Relaxed structures: LaZnAlGaGe

In LaZnAlGaGe, every Ge atom was replaced by Sn or Pb. Each began in the structure of LaZnAlGaGe, and the atoms and the lattice relaxed within its symmetry.

LaZnAlGaGe (P4mm), relaxed in r2SCAN (VASP):
{"group": "P4mm", "cell": {"a": 4.368, "c": 20.981}, "sites": [["Al", "2c", 0, 0.5, 0.6245], ["Al", "2c", 0, 0.5, 0.8776], ["Ga", "2c", 0, 0.5, 0.128], ["Ga", "2c", 0, 0.5, 0.3753], ["Ge", "1a", 0, 0, 0.1983], ["Ge", "1a", 0, 0, 0.6968], ["Ge", "1b", 0.5, 0.5, 0.4456], ["Ge", "1b", 0.5, 0.5, 0.9495], ["La", "1a", 0, 0, 0.0031], ["La", "1a", 0, 0, 0.497], ["La", "1b", 0.5, 0.5, 0.2495], ["La", "1b", 0.5, 0.5, 0.7508], ["Zn", "1a", 0, 0, 0.3157], ["Zn", "1a", 0, 0, 0.8163], ["Zn", "1b", 0.5, 0.5, 0.0683], ["Zn", "1b", 0.5, 0.5, 0.5632]]}

LaZnAlGaGe (P4mm), relaxed in PBEsol (VASP):
{"group": "P4mm", "cell": {"a": 4.289, "c": 21.244}, "sites": [["Al", "2c", 0, 0.5, 0.6239], ["Al", "2c", 0, 0.5, 0.8776], ["Ga", "2c", 0, 0.5, 0.1281], ["Ga", "2c", 0, 0.5, 0.3747], ["Ge", "1a", 0, 0, 0.1995], ["Ge", "1a", 0, 0, 0.6982], ["Ge", "1b", 0.5, 0.5, 0.4463], ["Ge", "1b", 0.5, 0.5, 0.9515], ["La", "1a", 0, 0, 0.0042], ["La", "1a", 0, 0, 0.4974], ["La", "1b", 0.5, 0.5, 0.2503], ["La", "1b", 0.5, 0.5, 0.7512], ["Zn", "1a", 0, 0, 0.3142], ["Zn", "1a", 0, 0, 0.8147], ["Zn", "1b", 0.5, 0.5, 0.0674], ["Zn", "1b", 0.5, 0.5, 0.5613]]}

LaZnAlGaSn (P4mm), relaxed in PBEsol (VASP):
{"group": "P4mm", "cell": {"a": 4.464, "c": 21.603}, "sites": [["Al", "2c", 0, 0.5, 0.6207], ["Al", "2c", 0, 0.5, 0.8739], ["Ga", "2c", 0, 0.5, 0.1244], ["Ga", "2c", 0, 0.5, 0.3713], ["La", "1a", 0, 0, 0.0059], ["La", "1a", 0, 0, 0.4996], ["La", "1b", 0.5, 0.5, 0.2529], ["La", "1b", 0.5, 0.5, 0.7529], ["Sn", "1a", 0, 0, 0.1994], ["Sn", "1a", 0, 0, 0.6987], ["Sn", "1b", 0.5, 0.5, 0.4463], ["Sn", "1b", 0.5, 0.5, 0.9518], ["Zn", "1a", 0, 0, 0.3191], ["Zn", "1a", 0, 0, 0.8193], ["Zn", "1b", 0.5, 0.5, 0.0721], ["Zn", "1b", 0.5, 0.5, 0.5661]]}

LaZnAlGaPb (P4mm), unstable to distortion according to a learned potential, relaxed in PBEsol (VASP):
{"group": "P4mm", "cell": {"a": 4.402, "c": 23.049}, "sites": [["Al", "2c", 0, 0.5, 0.6197], ["Al", "2c", 0, 0.5, 0.8718], ["Ga", "2c", 0, 0.5, 0.1212], ["Ga", "2c", 0, 0.5, 0.3685], ["La", "1a", 0, 0, 0.0085], ["La", "1a", 0, 0, 0.5065], ["La", "1b", 0.5, 0.5, 0.2575], ["La", "1b", 0.5, 0.5, 0.7574], ["Pb", "1a", 0, 0, 0.2004], ["Pb", "1a", 0, 0, 0.7008], ["Pb", "1b", 0.5, 0.5, 0.4479], ["Pb", "1b", 0.5, 0.5, 0.9531], ["Zn", "1a", 0, 0, 0.317], ["Zn", "1a", 0, 0, 0.8181], ["Zn", "1b", 0.5, 0.5, 0.0697], ["Zn", "1b", 0.5, 0.5, 0.5654]]}

LaZnAlGaPb (P4mm), held on the lattice of LaZnAlGaGe, relaxed in r2SCAN (VASP):
{"group": "P4mm", "cell": {"a": 4.368, "c": 20.982}, "sites": [["Al", "2c", 0, 0.5, 0.6199], ["Al", "2c", 0, 0.5, 0.8721], ["Ga", "2c", 0, 0.5, 0.1215], ["Ga", "2c", 0, 0.5, 0.3695], ["La", "1a", 0, 0, 0.0053], ["La", "1a", 0, 0, 0.5012], ["La", "1b", 0.5, 0.5, 0.2531], ["La", "1b", 0.5, 0.5, 0.7537], ["Pb", "1a", 0, 0, 0.2001], ["Pb", "1a", 0, 0, 0.6994], ["Pb", "1b", 0.5, 0.5, 0.4479], ["Pb", "1b", 0.5, 0.5, 0.9514], ["Zn", "1a", 0, 0, 0.3217], ["Zn", "1a", 0, 0, 0.822], ["Zn", "1b", 0.5, 0.5, 0.0735], ["Zn", "1b", 0.5, 0.5, 0.5697]]}

LaZnAlGaPb (P4mm), held on the lattice of LaZnAlGaGe, relaxed in PBEsol (VASP):
{"group": "P4mm", "cell": {"a": 4.289, "c": 21.243}, "sites": [["Al", "2c", 0, 0.5, 0.6197], ["Al", "2c", 0, 0.5, 0.8722], ["Ga", "2c", 0, 0.5, 0.1217], ["Ga", "2c", 0, 0.5, 0.3691], ["La", "1a", 0, 0, 0.0068], ["La", "1a", 0, 0, 0.502], ["La", "1b", 0.5, 0.5, 0.2541], ["La", "1b", 0.5, 0.5, 0.7547], ["Pb", "1a", 0, 0, 0.2008], ["Pb", "1a", 0, 0, 0.7003], ["Pb", "1b", 0.5, 0.5, 0.4484], ["Pb", "1b", 0.5, 0.5, 0.9526], ["Zn", "1a", 0, 0, 0.3197], ["Zn", "1a", 0, 0, 0.8202], ["Zn", "1b", 0.5, 0.5, 0.072], ["Zn", "1b", 0.5, 0.5, 0.5677]]}
